Relaxed crystal structures

RhVOF4 (P-1), relaxed in r2SCAN+U:
{"group": "P-1", "cell": {"a": 3.526, "b": 4.182, "c": 6.419, "alpha": 75.36, "beta": 89, "gamma": 89.52}, "sites": [["Rh", "1a", 0, 0, 0], ["V", "1f", 0.5, 0, 0.5], ["O", "1d", 0.5, 0, 0], ["F", "2i", 0.0106, 0.084, 0.6653], ["F", "2i", 0.4863, 0.4045, 0.3104]]}

RhVOF4 (Cc), relaxed in r2SCAN+U:
{"group": "Cc", "cell": {"a": 12.377, "b": 4.767, "c": 5.5, "beta": 103.07}, "sites": [["Rh", "4a", 0.145, 0.2612, 0.041], ["V", "4a", 0.3478, 0.2722, 0.4612], ["O", "4a", 0.2042, 0.5846, 0.882], ["F", "4a", -0.0072, 0.4112, -0.014], ["F", "4a", 0.0944, 0.9165, 0.1982], ["F", "4a", 0.3009, 0.9168, 0.6128], ["F", "4a", 0.3991, 0.5803, 0.2989]]}

RhVOF4 (P-1), relaxed in r2SCAN+U:
{"group": "P-1", "cell": {"a": 12.64, "b": 5.112, "c": 5.427, "alpha": 90.06, "beta": 99.24, "gamma": 90.04}, "sites": [["Rh", "2i", 0.0605, 0.2558, 0.9664], ["Rh", "2i", 0.06, 0.755, 0.4991], ["V", "2i", 0.3523, 0.2523, 0.1684], ["V", "2i", 0.3537, 0.7512, 0.6706], ["O", "2i", -0.0039, 0.5515, 0.749], ["O", "2i", 0.0843, 0.1115, 0.6418], ["F", "2i", 0.0952, 0.9049, 0.1533], ["F", "2i", 0.2051, 0.3972, 0.0848], ["F", "2i", 0.2122, 0.6189, 0.6152], ["F", "2i", 0.3174, 0.9624, 0.9432], ["F", "2i", 0.3129, 0.0468, 0.4351], ["F", "2i", 0.3869, 0.5428, 0.3948], ["F", "2i", 0.3924, 0.4523, 0.9009], ["F", "2i", 0.5022, 0.1245, 0.2568]]}

RhVOF4 (Pc), relaxed in r2SCAN+U:
{"group": "Pc", "cell": {"a": 12.665, "b": 4.788, "c": 5.468, "beta": 103.21}, "sites": [["Rh", "2a", 0.153, 0.2593, 0.106], ["Rh", "2a", 0.3418, 0.2302, 0.8672], ["V", "2a", 0.5653, 0.2562, 0.6655], ["V", "2a", 0.8574, 0.2536, 0.8969], ["O", "2a", 0.1982, 0.5978, 0.308], ["O", "2a", 0.3008, 0.8845, 0.6801], ["F", "2a", -0.0032, 0.4096, 0.009], ["F", "2a", 0.1013, 0.9202, 0.8937], ["F", "2a", 0.4113, 0.5906, 0.0841], ["F", "2a", 0.5083, 0.9328, 0.4437], ["F", "2a", 0.6015, 0.5834, 0.8687], ["F", "2a", 0.7071, 0.1087, 0.7902], ["F", "2a", 0.8095, 0.5623, 0.6785], ["F", "2a", 0.8934, 0.9328, 0.1031]]}

RhVOF4 (P-1), relaxed in r2SCAN+U:
{"group": "P-1", "cell": {"a": 24.475, "b": 5.028, "c": 5.449, "alpha": 90.44, "beta": 90.45, "gamma": 90.57}, "sites": [["Rh", "2i", 0.0316, 0.2547, 0.9638], ["Rh", "2i", 0.029, 0.7516, 0.4567], ["Rh", "2i", 0.1252, 0.2443, 0.6252], ["Rh", "2i", 0.1247, 0.7444, 0.1025], ["V", "2i", 0.275, 0.243, 0.6721], ["V", "2i", 0.2745, 0.7413, 0.1715], ["V", "2i", 0.4249, 0.2469, 0.7257], ["V", "2i", 0.4246, 0.7473, 0.2257], ["O", "2i", -0.0001, 0.5521, 0.749], ["O", "2i", 0.0467, 0.1033, 0.6244], ["O", "2i", 0.0487, 0.8968, 0.1197], ["O", "2i", 0.1072, 0.3912, 0.9535], ["F", "2i", 0.1068, 0.587, 0.4465], ["F", "2i", 0.1461, 0.9082, 0.7893], ["F", "2i", 0.1483, 0.0696, 0.3025], ["F", "2i", 0.2017, 0.3804, 0.6464], ["F", "2i", 0.2015, 0.6046, 0.1304], ["F", "2i", 0.2564, 0.9339, 0.4707], ["F", "2i", 0.2571, 0.0485, 0.9688], ["F", "2i", 0.2946, 0.5493, 0.8742], ["F", "2i", 0.2927, 0.435, 0.3738], ["F", "2i", 0.35, 0.1251, 0.6962], ["F", "2i", 0.3496, 0.863, 0.2024], ["F", "2i", 0.408, 0.5518, 0.5331], ["F", "2i", 0.4069, 0.44, 0.0336], ["F", "2i", 0.4416, 0.9419, 0.9182], ["F", "2i", 0.4428, 0.0542, 0.4178], ["F", "2i", 0.5, 0.3639, 0.7534]]}

RhVOF4 (P-1), relaxed in r2SCAN+U:
{"group": "P-1", "cell": {"a": 31.091, "b": 5.107, "c": 5.418, "alpha": 89.94, "beta": 86.1, "gamma": 84.62}, "sites": [["Rh", "2i", 0.0363, 0.975, 0.808], ["Rh", "2i", 0.0363, 0.4715, 0.3033], ["Rh", "2i", 0.0845, 0.9487, 0.2208], ["Rh", "2i", 0.085, 0.4485, 0.698], ["Rh", "2i", 0.2024, 0.8918, 0.2424], ["V", "2i", 0.2026, 0.393, 0.7415], ["V", "2i", 0.3208, 0.8356, 0.2485], ["V", "2i", 0.3209, 0.3348, 0.7484], ["V", "2i", 0.4402, 0.7793, 0.2493], ["V", "2i", 0.4403, 0.2793, 0.7492], ["O", "2i", 0.0243, 0.1292, 0.1529], ["O", "2i", 0.0252, 0.3322, 0.6541], ["O", "2i", 0.0611, 0.6595, 0.0058], ["O", "2i", 0.0598, 0.7612, 0.5077], ["O", "2i", 0.0951, 0.2962, 0.3567], ["F", "2i", 0.1007, 0.0903, 0.862], ["F", "2i", 0.1441, 0.7697, 0.2433], ["F", "2i", 0.1449, 0.5619, 0.7269], ["F", "2i", 0.1859, 0.2132, 0.0478], ["F", "2i", 0.1859, 0.0971, 0.5523], ["F", "2i", 0.2192, 0.57, 0.4337], ["F", "2i", 0.2185, 0.6903, 0.9303], ["F", "2i", 0.2625, 0.9971, 0.2489], ["F", "2i", 0.261, 0.2364, 0.7502], ["F", "2i", 0.3065, 0.5395, 0.0442], ["F", "2i", 0.3076, 0.6415, 0.5474], ["F", "2i", 0.3353, 0.1328, 0.4519], ["F", "2i", 0.3348, 0.0301, 0.9499], ["F", "2i", 0.3794, 0.6897, 0.246], ["F", "2i", 0.3816, 0.4258, 0.7532], ["F", "2i", 0.4274, 0.0863, 0.0491], ["F", "2i", 0.4258, 0.9806, 0.5453], ["F", "2i", 0.4532, 0.4722, 0.4493], ["F", "2i", 0.4546, 0.5781, 0.9533], ["F", "2i", 0.501, 0.8669, 0.2553]]}

RhVOF4 (P-1), relaxed in r2SCAN+U:
{"group": "P-1", "cell": {"a": 24.155, "b": 5.112, "c": 5.308, "alpha": 89.7, "beta": 89.29, "gamma": 90.91}, "sites": [["Rh", "2i", 0.0339, 0.256, 0.974], ["Rh", "2i", 0.0299, 0.7541, 0.4608], ["Rh", "2i", 0.1211, 0.2486, 0.4546], ["Rh", "2i", 0.121, 0.7515, 0.9792], ["V", "2i", 0.2717, 0.2504, 0.3482], ["V", "2i", 0.271, 0.7493, 0.8484], ["V", "2i", 0.4239, 0.25, 0.2827], ["V", "2i", 0.4236, 0.7498, 0.7828], ["O", "2i", 0.0005, 0.5515, 0.7498], ["O", "2i", 0.0473, 0.1105, 0.6085], ["O", "2i", 0.0477, 0.8953, 0.1093], ["O", "2i", 0.1048, 0.3944, 0.1112], ["F", "2i", 0.1032, 0.6002, 0.6147], ["F", "2i", 0.1471, 0.9187, 0.2913], ["F", "2i", 0.1481, 0.0762, 0.7776], ["F", "2i", 0.1969, 0.3878, 0.3766], ["F", "2i", 0.1967, 0.6186, 0.8805], ["F", "2i", 0.2542, 0.94, 0.5472], ["F", "2i", 0.2533, 0.0618, 0.0506], ["F", "2i", 0.2903, 0.5588, 0.1478], ["F", "2i", 0.2902, 0.4359, 0.6479], ["F", "2i", 0.3487, 0.1312, 0.3135], ["F", "2i", 0.3462, 0.8676, 0.8184], ["F", "2i", 0.4054, 0.5636, 0.4839], ["F", "2i", 0.4063, 0.4406, 0.981], ["F", "2i", 0.4422, 0.9363, 0.0811], ["F", "2i", 0.4412, 0.0587, 0.5844], ["F", "2i", 0.499, 0.3684, 0.2529]]}

RhVOF4 (Cc), relaxed in r2SCAN+U:
{"group": "Cc", "cell": {"a": 61.515, "b": 4.858, "c": 5.45, "beta": 87.9}, "sites": [["Rh", "4a", 0.0305, 0.263, 0.014], ["Rh", "4a", 0.0709, 0.2853, 0.6841], ["Rh", "4a", 0.1123, 0.2804, 0.3511], ["Rh", "4a", 0.1535, 0.2811, 0.017], ["Rh", "4a", 0.1945, 0.2782, 0.6806], ["V", "4a", 0.2349, 0.2676, 0.3394], ["V", "4a", 0.2941, 0.2503, 0.3793], ["V", "4a", 0.3535, 0.249, 0.4085], ["V", "4a", 0.413, 0.2513, 0.437], ["V", "4a", 0.4722, 0.2479, 0.4714], ["O", "4a", 0.0406, 0.5946, 0.1871], ["O", "4a", 0.0816, 0.6059, 0.8534], ["O", "4a", 0.1228, 0.6043, 0.52], ["O", "4a", 0.1639, 0.606, 0.1853], ["O", "4a", 0.2063, 0.5923, 0.8585], ["F", "4a", 0.0007, 0.4151, -0.0015], ["F", "4a", 0.0203, 0.9235, 0.8315], ["F", "4a", 0.0606, 0.9094, 0.5149], ["F", "4a", 0.1019, 0.9117, 0.178], ["F", "4a", 0.1431, 0.9114, 0.8446], ["F", "4a", 0.1845, 0.9098, 0.5121], ["F", "4a", 0.2261, 0.922, 0.1658], ["F", "4a", 0.2444, 0.5787, 0.5208], ["F", "4a", 0.2641, 0.1213, 0.3658], ["F", "4a", 0.2862, 0.5656, 0.1948], ["F", "4a", 0.3014, 0.9325, 0.5624], ["F", "4a", 0.3235, 0.3774, 0.3955], ["F", "4a", 0.3455, 0.9348, 0.2234], ["F", "4a", 0.3608, 0.567, 0.5919], ["F", "4a", 0.383, 0.1222, 0.4241], ["F", "4a", 0.4049, 0.5651, 0.2522], ["F", "4a", 0.4203, 0.9335, 0.6202], ["F", "4a", 0.4423, 0.3829, 0.4549], ["F", "4a", 0.4635, 0.9347, 0.2763], ["F", "4a", 0.4795, 0.5674, 0.6643]]}

RhOF (Pmn21), relaxed in r2SCAN+U:
{"group": "Pmn2_1", "cell": {"a": 3.075, "b": 4.786, "c": 4.537}, "sites": [["Rh", "2a", 0, 0.2191, 0], ["O", "2a", 0, 0.8931, 0.2547], ["F", "2a", 0, 0.5927, 0.742]]}

RhVOF4 (P1), relaxed in r2SCAN+U:
{"group": "P1", "cell": {"a": 30.697, "b": 4.986, "c": 5.462, "alpha": 90.34, "beta": 87.84, "gamma": 85.8}, "sites": [["Rh", "1a", 0.0251, 0.242, 0.958], ["Rh", "1a", 0.9746, 0.7599, 0.0455], ["Rh", "1a", 0.023, 0.7401, 0.4538], ["Rh", "1a", 0.9766, 0.2607, 0.5517], ["Rh", "1a", 0.1036, 0.1996, 0.6215], ["Rh", "1a", 0.8994, 0.8097, 0.4019], ["Rh", "1a", 0.0996, 0.6969, 0.073], ["Rh", "1a", 0.8999, 0.3099, 0.9242], ["Rh", "1a", 0.1826, 0.159, 0.2731], ["Rh", "1a", 0.18, 0.6635, 0.7495], ["V", "1a", 0.3004, 0.1006, 0.2969], ["V", "1a", 0.2997, 0.598, 0.7963], ["V", "1a", 0.4199, 0.0397, 0.3219], ["V", "1a", 0.4197, 0.5405, 0.8219], ["V", "1a", 0.5399, 0.984, 0.3412], ["V", "1a", 0.5399, 0.484, 0.8411], ["V", "1a", 0.66, 0.9285, 0.3604], ["V", "1a", 0.6601, 0.428, 0.8605], ["V", "1a", 0.7796, 0.8719, 0.3846], ["V", "1a", 0.7801, 0.3731, 0.8852], ["O", "1a", -0.0003, 0.5546, 0.751], ["O", "1a", -0.0001, 0.4472, 0.2525], ["O", "1a", 0.0371, 0.0842, 0.617], ["O", "1a", 0.9622, 0.9168, 0.3869], ["O", "1a", 0.0394, 0.8799, 0.1124], ["O", "1a", 0.9608, 0.1256, 0.8921], ["O", "1a", 0.0858, 0.3464, 0.9461], ["O", "1a", 0.914, 0.6568, 0.0703], ["O", "1a", 0.1194, 0.8312, 0.7537], ["O", "1a", 0.1643, 0.314, 0.5997], ["F", "1a", 0.0842, 0.5446, 0.4308], ["F", "1a", 0.9143, 0.4582, 0.5769], ["F", "1a", 0.8826, 0.1565, 0.2419], ["F", "1a", 0.8809, 0.9925, 0.7292], ["F", "1a", 0.1216, 0.0243, 0.2718], ["F", "1a", 0.1637, 0.5041, 0.0872], ["F", "1a", 0.2, 0.8174, 0.4355], ["F", "1a", 0.2008, 0.9755, 0.945], ["F", "1a", 0.2415, 0.2838, 0.2839], ["F", "1a", 0.2419, 0.4863, 0.7745], ["F", "1a", 0.2857, 0.7987, 0.0972], ["F", "1a", 0.2853, 0.9175, 0.5935], ["F", "1a", 0.3159, 0.3991, 0.4965], ["F", "1a", 0.3152, 0.28, 0.9976], ["F", "1a", 0.3605, 0.9438, 0.3065], ["F", "1a", 0.3594, 0.6913, 0.8098], ["F", "1a", 0.4059, 0.3542, 0.133], ["F", "1a", 0.405, 0.2397, 0.6335], ["F", "1a", 0.4338, 0.7259, 0.5111], ["F", "1a", 0.4344, 0.8412, 1.0096], ["F", "1a", 0.4798, 0.1296, 0.3343], ["F", "1a", 0.4798, 0.3947, 0.8286], ["F", "1a", 0.5253, 0.6824, 0.153], ["F", "1a", 0.5261, 0.7983, 0.6526], ["F", "1a", 0.5544, 0.2857, 0.5293], ["F", "1a", 0.5537, 0.1698, 0.0297], ["F", "1a", 0.6, 0.8388, 0.3485], ["F", "1a", 0.6, 0.5729, 0.8533], ["F", "1a", 0.6461, 0.2425, 0.1722], ["F", "1a", 0.6455, 0.1267, 0.6727], ["F", "1a", 0.6739, 0.6146, 0.5487], ["F", "1a", 0.6745, 0.73, 0.0482], ["F", "1a", 0.7198, 0.0229, 0.3741], ["F", "1a", 0.72, 0.2793, 0.8697], ["F", "1a", 0.7638, 0.5717, 0.1877], ["F", "1a", 0.7651, 0.6884, 0.688], ["F", "1a", 0.7948, 0.1748, 0.581], ["F", "1a", 0.7944, 0.0573, 0.0828], ["F", "1a", 0.8381, 0.7031, 0.397], ["F", "1a", 0.8385, 0.4821, 0.9119]]}

RhVOF4 (P21/c), relaxed in r2SCAN+U:
{"group": "P2_1/c", "cell": {"a": 17.818, "b": 5.083, "c": 7.35, "beta": 92.18}, "sites": [["Rh", "4e", 0.0638, 0.2264, 0.2895], ["Rh", "4e", 0.122, 0.7292, 0.1262], ["V", "4e", 0.2757, 0.2467, 0.69], ["V", "4e", 0.4249, 0.75, 0.2297], ["O", "4e", 0.0284, 0.5887, 0.6577], ["O", "4e", 0.0723, 0.0937, 0.5483], ["F", "4e", 0.1235, 0.5801, 0.3823], ["F", "4e", 0.1762, 0.073, 0.2355], ["F", "4e", 0.2261, 0.5572, 0.0995], ["F", "4e", 0.2757, 0.1274, 0.9393], ["F", "4e", 0.3289, 0.5589, 0.7623], ["F", "4e", 0.3719, 0.0614, 0.6563], ["F", "4e", 0.425, 0.6358, 0.4798], ["F", "4e", 0.4794, 0.0582, 0.3029]]}
